Relaxed structures: SrNiSi

One point defect at a time was put into SrNiSi: Ni vacancy; Sr vacancy; Ni interstitial. The perfect cell has 24 atoms. Its lattice was held, and the atoms relaxed.

SrNiSi (P4/nmm), relaxed in PBEsol:
{"group": "P4/nmm", "origin": 2, "cell": {"a": 3.964, "c": 8.571}, "sites": [["Ni", "2a", 0.25, 0.75, 0], ["Si", "2c", 0.25, 0.25, 0.8688], ["Sr", "2c", 0.25, 0.25, 0.3022]]}

A neutral Ni vacancy in SrNiSi (P4/nmm), 24-atom cell, relaxed in r2SCAN:
{"group": "I-4m2", "cell": {"a": 7.986, "c": 17.763}, "sites": [["Ni", "2b", 0, 0, 0.5], ["Ni", "4f", 0, 0.5, 0.5043], ["Ni", "8g", 0.2391, 0.2391, 0.5], ["Si", "8i", 0, 0.2261, 0.0457], ["Si", "8i", 0, 0.2506, 0.5676], ["Sr", "8i", 0, 0.2448, 0.8501], ["Sr", "8i", 0, 0.26, 0.3557]]}

A neutral Ni vacancy in SrNiSi (P4/nmm), 24-atom cell, relaxed in PBEsol:
{"group": "I-4m2", "cell": {"a": 7.927, "c": 17.142}, "sites": [["Ni", "2b", 0, 0, 0.5], ["Ni", "4f", 0, 0.5, 0.5049], ["Ni", "8g", 0.2378, 0.2378, 0.5], ["Si", "8i", 0, 0.2193, 0.0456], ["Si", "8i", 0, 0.2508, 0.5719], ["Sr", "8i", 0, 0.2445, 0.8464], ["Sr", "8i", 0, 0.2626, 0.3545]]}

A neutral Sr vacancy in SrNiSi (P4/nmm), 24-atom cell, relaxed in r2SCAN:
{"group": "I4mm", "cell": {"a": 7.986, "c": 17.763}, "sites": [["Ni", "8d", 0, 0.2488, 0], ["Ni", "8d", 0, 0.2512, 0.4998], ["Si", "2a", 0, 0, 0.4378], ["Si", "2a", 0, 0, 0.9387], ["Si", "4b", 0, 0.5, 0.4384], ["Si", "8c", 0.2494, 0.2494, 0.0617], ["Sr", "2a", 0, 0, 0.6467], ["Sr", "4b", 0, 0.5, 0.1481], ["Sr", "8c", 0.2496, 0.2496, 0.8517]]}

A neutral Sr vacancy in SrNiSi (P4/nmm), 24-atom cell, relaxed in PBEsol:
{"group": "I4mm", "cell": {"a": 7.927, "c": 17.142}, "sites": [["Ni", "8d", 0, 0.2482, 0.9995], ["Ni", "8d", 0, 0.2523, 0.5007], ["Si", "2a", 0, 0, 0.4369], ["Si", "2a", 0, 0, 0.9339], ["Si", "4b", 0, 0.5, 0.4349], ["Si", "8c", 0.2483, 0.2483, 0.0655], ["Sr", "2a", 0, 0, 0.6495], ["Sr", "4b", 0, 0.5, 0.1507], ["Sr", "8c", 0.2489, 0.2489, 0.3486]]}

A neutral Ni interstitial in SrNiSi (P4/nmm), 24-atom cell, relaxed in r2SCAN:
{"group": "I4mm", "cell": {"a": 7.986, "c": 17.763}, "sites": [["Ni", "2a", 0, 0, 0.3179], ["Ni", "8d", 0, 0.2496, 0.5043], ["Ni", "8d", 0, 0.252, 0.0041], ["Si", "2a", 0, 0, 0.4416], ["Si", "2a", 0, 0, 0.9439], ["Si", "4b", 0, 0.5, 0.442], ["Si", "8c", 0.2497, 0.2497, 0.0655], ["Sr", "2a", 0, 0, 0.1494], ["Sr", "2a", 0, 0, 0.6507], ["Sr", "4b", 0, 0.5, 0.1529], ["Sr", "8c", 0.249, 0.249, 0.8541]]}

A neutral Ni interstitial in SrNiSi (P4/nmm), 24-atom cell, relaxed in PBEsol:
{"group": "I4mm", "cell": {"a": 7.927, "c": 17.142}, "sites": [["Ni", "2a", 0, 0, 0.3161], ["Ni", "8d", 0, 0.252, 0.0035], ["Ni", "8d", 0, 0.2532, 0.5051], ["Si", "2a", 0, 0, 0.4436], ["Si", "2a", 0, 0, 0.9398], ["Si", "4b", 0, 0.5, 0.4369], ["Si", "8c", 0.2497, 0.2497, 0.0691], ["Sr", "2a", 0, 0, 0.1488], ["Sr", "2a", 0, 0, 0.6534], ["Sr", "4b", 0, 0.5, 0.1563], ["Sr", "8c", 0.2498, 0.2498, 0.8516]]}
